Relaxed structures from a DFT study of anatase TiO2 with 1 Sr for Ti and 1 O vacancy in 12 formula units; lowest arrangement found, stress-free

They can include metastable forms, forms that only their symmetry keeps from distorting, and reference structures, such as a clean host or a free molecule. Many lattices were held, and may come from another functional. Learned potentials proposed many of the starting structures, and made any amorphous part.

A crystal, started in the anatase structure (SrTi11O23), loosely relaxed in PBEsol with the lattice free:
{"group": "Cm", "cell": {"a": 10.466, "b": 11.301, "c": 7.568, "beta": 108.92}, "sites": [["O", "2a", 0.0646, 0, 0.7949], ["O", "2a", 0.1364, 0, 0.4623], ["O", "2a", 0.2282, 0, 0.1432], ["O", "2a", 0.2662, 0.5, 0.8736], ["O", "2a", 0.2955, 0.5, 0.3843], ["O", "2a", 0.4609, 0, 0.003], ["O", "2a", 0.4773, 0, 0.5027], ["O", "4b", 0.0451, 0.3243, 0.771], ["O", "4b", 0.0498, 0.3291, 0.2737], ["O", "4b", 0.2051, 0.3266, 0.0951], ["O", "4b", 0.2079, 0.3297, 0.5935], ["O", "4b", 0.2913, 0.1537, 0.8626], ["O", "4b", 0.3096, 0.1689, 0.4032], ["O", "4b", 0.4365, 0.3191, 0.9798], ["O", "4b", 0.4555, 0.3383, 0.4736], ["Sr", "2a", 0.49, 0.5, 0.1165], ["Ti", "2a", 0.2553, 0, 0.9183], ["Ti", "2a", 0.2901, 0, 0.3949], ["Ti", "2a", 0.4923, 0.5, 0.549], ["Ti", "4b", 0.0096, 0.3244, 0.5042], ["Ti", "4b", 0.2487, 0.3339, 0.8595], ["Ti", "4b", 0.2487, 0.3318, 0.3585], ["Ti", "4b", 0.4976, 0.1655, 0.9934]]}

A crystal, started in the anatase structure (23 O, 1 Sr and 11 Ti atoms), relaxed in PBEsol with the lattice free:
35
Lattice="7.4219 0.0132 0.0261 1.8357 5.3822 5.5497 1.8282 -5.1059 5.2639" pbc="T T T"
Sr 7.249 -1.313 2.771
O 3.56 -0.51 2.822
Ti 3.621 1.322 2.837
Ti 7.278 1.912 2.911
O 1.634 1.375 3.244
O 5.531 1.304 3.283
Ti 3.577 -2.232 3.385
O 1.727 -2.504 3.813
O 5.386 -2.502 3.805
O 3.582 1.954 4.735
O 7.276 2.14 4.877
O 3.557 -1.793 5.326
O 7.256 -1.587 5.295
Ti 9.17 2.013 5.285
O 5.31 3.967 5.296
Ti 5.4 2.089 5.38
O 9.232 4.036 5.511
Ti 9.049 -1.79 5.6
Ti 5.44 -1.85 5.662
O 9.155 0.146 5.793
O 5.371 0.129 5.866
O 5.461 -3.767 6.172
O 9.082 -3.77 6.305
O 9.189 2.127 7.141
O 5.374 2.171 7.245
O 5.445 -1.739 7.609
O 9.072 -1.548 7.599
Ti 5.401 0.152 7.723
Ti 9.135 0.415 7.763
O 7.263 0.304 8.147
O 3.555 0.2 8.197
O 9.114 0.742 9.735
O 5.395 0.958 9.661
Ti 7.255 0.562 10.109
Ti 3.545 0.565 10.158

A crystal, started in the anatase structure (23 O, 1 Sr and 11 Ti atoms), relaxed in r2SCAN+rVV10 with the lattice free:
35
Lattice="7.4166 0.0091 0.0264 1.8315 5.3881 5.5555 1.8299 -5.1059 5.2621" pbc="T T T"
Sr 7.256 -1.28 2.741
O 3.543 -0.515 2.81
Ti 3.614 1.317 2.837
Ti 7.268 1.912 2.919
O 1.627 1.374 3.246
O 5.528 1.29 3.286
Ti 3.576 -2.235 3.38
O 1.727 -2.512 3.817
O 5.385 -2.492 3.797
O 3.578 1.949 4.739
O 7.269 2.152 4.885
O 3.557 -1.794 5.326
O 7.255 -1.587 5.296
Ti 9.165 2.024 5.296
O 5.292 3.971 5.31
Ti 5.393 2.092 5.389
O 9.234 4.044 5.524
Ti 9.045 -1.786 5.6
Ti 5.444 -1.85 5.656
O 9.15 0.149 5.796
O 5.369 0.13 5.871
O 5.464 -3.766 6.169
O 9.076 -3.776 6.308
O 9.188 2.129 7.15
O 5.363 2.168 7.251
O 5.445 -1.745 7.611
O 9.059 -1.551 7.6
Ti 5.397 0.146 7.727
Ti 9.129 0.413 7.764
O 3.552 0.195 8.201
O 7.258 0.305 8.15
O 9.108 0.739 9.741
O 5.393 0.962 9.666
Ti 7.25 0.562 10.118
Ti 3.543 0.578 10.164

A crystal, started in the anatase structure (23 O, 1 Sr and 11 Ti atoms), relaxed in LDA with the lattice free:
35
Lattice="7.3537 0.0058 0.0264 1.8138 5.3394 5.525 1.8168 -5.0353 5.2081" pbc="T T T"
Sr 7.205 -1.287 2.733
O 3.502 -0.511 2.788
Ti 3.572 1.316 2.822
Ti 7.201 1.876 2.906
O 1.617 1.363 3.232
Ti 3.541 -2.222 3.345
O 5.473 1.272 3.284
O 1.709 -2.515 3.795
O 5.346 -2.48 3.765
O 3.546 1.961 4.697
O 7.208 2.138 4.848
O 7.197 -1.53 5.223
O 3.527 -1.758 5.275
Ti 9.087 2.032 5.254
Ti 5.346 2.076 5.337
O 5.254 3.939 5.277
O 9.147 4.006 5.489
Ti 5.405 -1.809 5.6
Ti 8.98 -1.751 5.563
O 5.314 0.142 5.822
O 9.085 0.16 5.755
O 5.421 -3.71 6.113
O 9.001 -3.728 6.26
O 9.113 2.124 7.099
O 5.315 2.155 7.199
O 5.406 -1.716 7.541
O 8.969 -1.522 7.534
Ti 5.351 0.165 7.67
Ti 9.052 0.42 7.705
O 3.522 0.198 8.143
O 7.197 0.316 8.086
O 5.347 0.983 9.584
O 9.032 0.767 9.663
Ti 7.191 0.598 10.035
Ti 3.51 0.617 10.083
